Relaxed structures: Pnma LaInO3(001) on F-43m TiPtGe(110)

1 cell of LaInO3(001) on 2 of TiPtGe(110), with [100] along [001]; the film is strained by +2.1% and −0.1% in the plane and −1.0% along its normal. The learned potential PET-MAD placed the film on the substrate, for up to three pairs of terminations. DFT then relaxed up to 6 Å on each side of the interface, with the rest of the substrate held and the rest of the film rigid, and the same atoms of each slab alone.

The interface (22 Ge, 14 In, 14 La, 42 O, 22 Pt and 22 Ti atoms), relaxed in r2SCAN+rVV10:
136
Lattice="0 5.937 0 -8.3962 0 0 0 0 56" pbc="T T F"
Ge -4.197 2.986 7.277
Ge 0.001 2.986 7.277
Pt -6.296 4.435 7.442
Pt -2.098 4.435 7.442
Ti -8.394 5.911 7.37
Ti -4.196 5.911 7.37
Ge -6.296 0.022 9.438
Ge -2.098 0.022 9.438
Pt -4.2 1.472 9.434
Pt -0.002 1.472 9.434
Ti -6.296 2.956 9.398
Ti -2.098 2.956 9.398
Ti -4.197 0.004 11.518
Ti 0.001 0.004 11.518
Ge -4.198 2.973 11.518
Ge 0 2.973 11.518
Pt -6.299 4.459 11.503
Pt -2.101 4.459 11.503
Ge -6.297 0 13.602
Ge -2.099 0 13.602
Pt -4.198 1.484 13.602
Pt 0 1.484 13.602
Ti -6.297 2.969 13.602
Ti -2.099 2.969 13.602
Ti -4.198 0 15.701
Ti 0 0 15.701
Ge -4.198 2.969 15.701
Ge 0 2.969 15.701
Pt -6.297 4.453 15.701
Pt -2.099 4.453 15.701
Ge -6.297 0 17.8
Ge -2.099 0 17.8
Pt -4.198 1.484 17.8
Pt 0 1.484 17.8
Ti -6.297 2.969 17.8
Ti -2.099 2.969 17.8
Ti -4.198 0 19.899
Ti 0 0 19.899
Ge -4.198 2.969 19.899
Ge 0 2.969 19.899
Pt -6.297 4.453 19.899
Pt -2.099 4.453 19.899
Ge -6.297 0 21.998
Ge -2.099 0 21.998
Pt -4.198 1.484 21.998
Pt 0 1.484 21.998
Ti -6.297 2.969 21.998
Ti -2.099 2.969 21.998
Ti -4.201 0 24.093
Ge -8.387 2.986 24.07
Ge -4.199 2.979 24.085
Pt -6.293 4.46 24.115
Pt -2.095 4.465 24.087
Ti -8.387 5.936 24.093
Pt -8.37 1.494 26.133
Ge -2.087 0.054 26.165
Pt -4.208 1.496 26.162
Ti -6.323 2.972 26.228
Ti -2.066 3.014 26.172
Ge -6.284 5.907 26.259
Ge -4.13 3.09 28.092
Ge -0.108 2.998 28.231
Pt -2.123 4.618 28.274
Ti -8.387 0.165 28.367
Ti -4.126 0.166 28.409
Pt -6.34 4.333 28.38
O -3.655 1.682 29.449
O -5.225 5.577 29.877
O -8.098 0.625 30.162
La -1.515 2.009 30.806
In -2.982 4.801 30.817
In -7.504 4.636 30.864
La -5.463 1.621 31.091
O -1.023 4.225 31.735
O -3.72 3.126 32.01
O -6.748 3.188 32.225
O -3.63 0.177 32.398
O -6.795 0.05 32.596
O -1.086 1.501 33.109
La -5.2 4.538 33.625
In -7.395 1.82 33.749
In -3.18 1.836 33.751
La -1.036 5.091 33.892
O -5.258 2.048 34.362
O -2.688 3.624 34.837
O -7.926 3.557 34.915
O -7.893 0.639 35.481
O -2.663 0.624 35.473
O -5.287 5.039 35.944
La -1.075 2.144 36.482
In -7.381 4.781 36.582
In -3.183 4.779 36.583
La -5.29 1.479 36.688
O -1.078 4.521 37.221
O -6.874 2.983 37.685
O -3.704 3 37.697
O -6.87 0.016 38.311
O -3.701 0.029 38.305
O -1.079 1.555 38.777
La -5.288 4.446 39.312
In -7.382 1.811 39.417
In -3.184 1.809 39.417
La -1.075 5.112 39.516
O -5.288 2.068 40.056
O -7.889 3.61 40.517
O -2.666 3.594 40.525
O -7.893 0.639 41.147
O -2.663 0.624 41.139
O -5.287 5.039 41.61
La -1.075 2.144 42.148
In -7.381 4.781 42.248
In -3.183 4.779 42.249
La -5.29 1.479 42.354
O -1.078 4.521 42.887
O -6.874 2.983 43.352
O -3.704 3 43.363
O -6.828 0.049 43.956
O -3.737 0.052 43.955
O -1.087 1.534 44.464
La -5.28 4.442 44.956
In -7.392 1.793 45.092
In -3.175 1.795 45.089
La -1.086 5.114 45.232
O -5.284 2.108 45.737
O -7.758 3.679 45.996
O -2.809 3.677 46.003
O -7.859 0.628 46.868
O -2.717 0.632 46.873
O -5.286 5.161 47.557
In -7.384 4.69 47.838
In -3.182 4.691 47.842
La -5.277 1.744 48.001
La -1.085 2.182 47.981
O -1.086 4.555 48.203
O -7.184 2.815 48.748
O -3.378 2.819 48.756

The strained slab of Pnma LaInO3(001) alone (14 In, 14 La and 42 O atoms), relaxed in r2SCAN+rVV10:
70
Lattice="0 5.937 0 -8.3962 0 0 0 0 32" pbc="T T F"
O -7.562 0.899 6.668
O -2.966 0.899 6.667
O -5.264 5.1 7.164
La -1.065 1.969 7.401
La -5.261 1.544 7.46
In -7.357 4.959 7.575
In -3.172 4.958 7.575
O -1.067 4.465 7.837
O -6.884 3.08 8.542
O -3.645 3.081 8.546
O -6.994 0.012 9.415
O -3.542 0.016 9.411
O -1.066 1.597 9.68
La -5.265 4.528 10.207
In -7.362 1.902 10.318
In -3.166 1.901 10.322
La -1.067 5.18 10.451
O -5.265 2.156 10.927
O -7.902 3.657 11.446
O -2.624 3.653 11.45
O -7.875 0.718 12.062
O -2.645 0.704 12.054
O -5.269 5.118 12.525
La -1.057 2.223 13.063
In -7.363 4.86 13.163
In -3.165 4.858 13.164
La -5.272 1.558 13.269
O -1.06 4.6 13.803
O -6.856 3.062 14.267
O -3.686 3.079 14.278
O -6.852 0.095 14.892
O -3.683 0.108 14.886
O -1.061 1.634 15.358
La -5.27 4.525 15.893
In -7.364 1.89 15.998
In -3.166 1.888 15.999
La -1.058 5.192 16.097
O -5.27 2.147 16.637
O -7.871 3.689 17.098
O -2.648 3.673 17.107
O -7.875 0.718 17.728
O -2.645 0.704 17.72
O -5.269 5.118 18.192
La -1.057 2.223 18.73
In -7.363 4.86 18.829
In -3.165 4.858 18.83
La -5.272 1.558 18.935
O -1.06 4.6 19.469
O -6.856 3.062 19.933
O -3.686 3.079 19.945
O -6.81 0.128 20.538
O -3.719 0.131 20.537
O -1.069 1.613 21.046
La -5.262 4.521 21.538
In -7.375 1.872 21.674
In -3.157 1.874 21.671
La -1.068 5.194 21.814
O -5.266 2.187 22.318
O -7.74 3.758 22.577
O -2.791 3.756 22.584
O -7.841 0.707 23.45
O -2.699 0.711 23.454
O -5.268 5.24 24.138
In -7.366 4.769 24.419
In -3.164 4.771 24.423
La -5.26 1.823 24.582
La -1.067 2.261 24.562
O -1.068 4.634 24.784
O -7.166 2.894 25.329
O -3.36 2.898 25.337
